Relaxed surfaces of PdCo4 (R-3m)

Miller indices refer to the conventional cell with roughly a = 2.5 Å, c = 30.8 Å. A slab's termination, or an adsorbate's site, needn't be the most stable one. Unless it was free, the lattice is the bulk crystal's, which may come from another functional.

A (0001) slab (8 Co and 2 Pd atoms, net moment 15.6 μB), relaxed in r2SCAN+rVV10 with the first 4 atoms held:
10
Lattice="2.5539 0 0 -1.2769 2.2117 0 0 0 32.6658" pbc="T T F"
Co 0 0 13.036
Pd 1.277 0.737 15.234
Co 0 1.474 17.432
Co 0 0 19.377
Co 0 0 7.186
Co 1.277 0.737 9.083
Co 0 1.474 11.095
Co 1.277 0.737 21.378
Co 0 1.474 23.344
Pd 0 0 25.507

A (01-15) slab (20 Co and 5 Pd atoms, net moment 39.2 μB), relaxed in r2SCAN+rVV10:
25
Lattice="2.5539 0 0 1.2769 10.932 0 0 0 22.7027" pbc="T T F"
Pd 2.555 8.664 6.875
Co 1.268 6.253 7.267
Co 3.822 10.879 7.342
Co 1.262 2.051 7.4
Co 2.53 4.153 7.403
Pd 1.281 7.958 9.134
Co 2.553 1.372 9.312
Co 2.567 5.606 9.261
Co 2.556 10.218 9.288
Co 1.284 3.504 9.36
Co 1.276 0.664 11.33
Co 1.276 9.502 11.34
Co 2.554 2.81 11.373
Co 1.278 4.905 11.363
Pd 2.554 7.203 11.351
Co 3.823 10.902 13.343
Co 1.278 2.103 13.391
Co 2.552 4.189 13.414
Co 2.541 8.8 13.441
Pd 1.273 6.449 13.569
Co 2.569 1.423 15.303
Co 2.577 10.253 15.3
Co 1.286 3.528 15.361
Co 1.286 8.154 15.436
Pd 2.552 5.743 15.828

A (01-12) slab (40 Co and 10 Pd atoms, net moment 78 μB), relaxed in r2SCAN+rVV10:
50
Lattice="2.5539 0 0 0 20.7938 0 0 0 25.2267" pbc="T T F"
Pd 0 20.203 6.765
Co 1.277 7.817 7.773
Co 1.277 18.273 7.771
Co 0 5.886 8.281
Co 0 16.278 8.301
Co 1.277 3.877 8.67
Co 1.277 14.273 8.68
Co 0 1.868 9.027
Pd 1.277 10.036 8.963
Co 0 12.239 9.049
Pd 1.277 20.464 9.124
Co 0 7.767 9.793
Co 0 18.15 9.812
Co 1.277 5.731 10.332
Co 1.277 16.128 10.334
Co 0 3.64 10.686
Co 0 14.043 10.693
Co 1.277 1.605 11.106
Co 1.277 12.009 11.095
Pd 0 9.775 11.38
Pd 0 20.15 11.496
Co 1.277 7.518 11.976
Co 1.277 17.91 11.997
Co 0 5.468 12.43
Co 0 15.865 12.43
Co 1.277 3.36 12.797
Co 1.277 13.758 12.797
Co 0 11.712 13.23
Co 0 1.31 13.251
Pd 1.277 9.473 13.731
Pd 1.277 19.848 13.847
Co 0 7.223 14.121
Co 0 17.614 14.131
Co 1.277 5.188 14.541
Co 1.277 15.579 14.534
Co 0 3.098 14.895
Co 0 13.494 14.893
Co 1.277 1.061 15.433
Co 1.277 11.472 15.415
Pd 0 9.158 16.103
Co 1.277 6.96 16.2
Co 1.277 17.383 16.178
Pd 0 19.586 16.264
Co 0 15.349 16.546
Co 0 4.951 16.556
Co 1.277 2.943 16.946
Co 1.277 13.344 16.926
Co 0 1.011 17.454
Co 0 11.35 17.456
Pd 1.277 9.419 18.462

A (0 1 -1 11) slab (24 Co and 6 Pd atoms, net moment 47.2 μB), relaxed in r2SCAN+rVV10:
30
Lattice="2.5539 0 0 1.2769 13.1029 0 0 0 24.878" pbc="T T F"
Co 2.557 9.66 7.337
Pd 2.552 6.666 7.829
Co 1.287 11.591 8.011
Co 1.295 0.475 8.663
Co 1.277 8.507 8.954
Co 2.559 2.494 9.179
Pd 1.273 4.815 9.414
Co 2.555 10.461 9.686
Co 2.552 6.959 10.424
Co 1.274 12.436 10.364
Co 1.271 1.321 10.893
Co 1.279 9.007 11.255
Pd 2.55 3.572 11.483
Co 2.556 11.07 12.013
Co 1.273 5.74 12.147
Co 1.281 13.036 12.731
Co 2.552 7.706 12.865
Pd 1.281 2.101 13.395
Co 1.275 9.769 13.623
Co 2.56 4.352 13.985
Co 1.28 6.34 14.514
Co 2.555 11.816 14.454
Co 2.553 8.315 15.192
Pd 2.558 0.858 15.464
Co 1.271 3.179 15.699
Co 1.277 10.269 15.924
Co 2.536 5.198 16.215
Co 1.267 7.185 16.867
Pd 2.556 12.11 17.049
Co 2.551 9.116 17.541
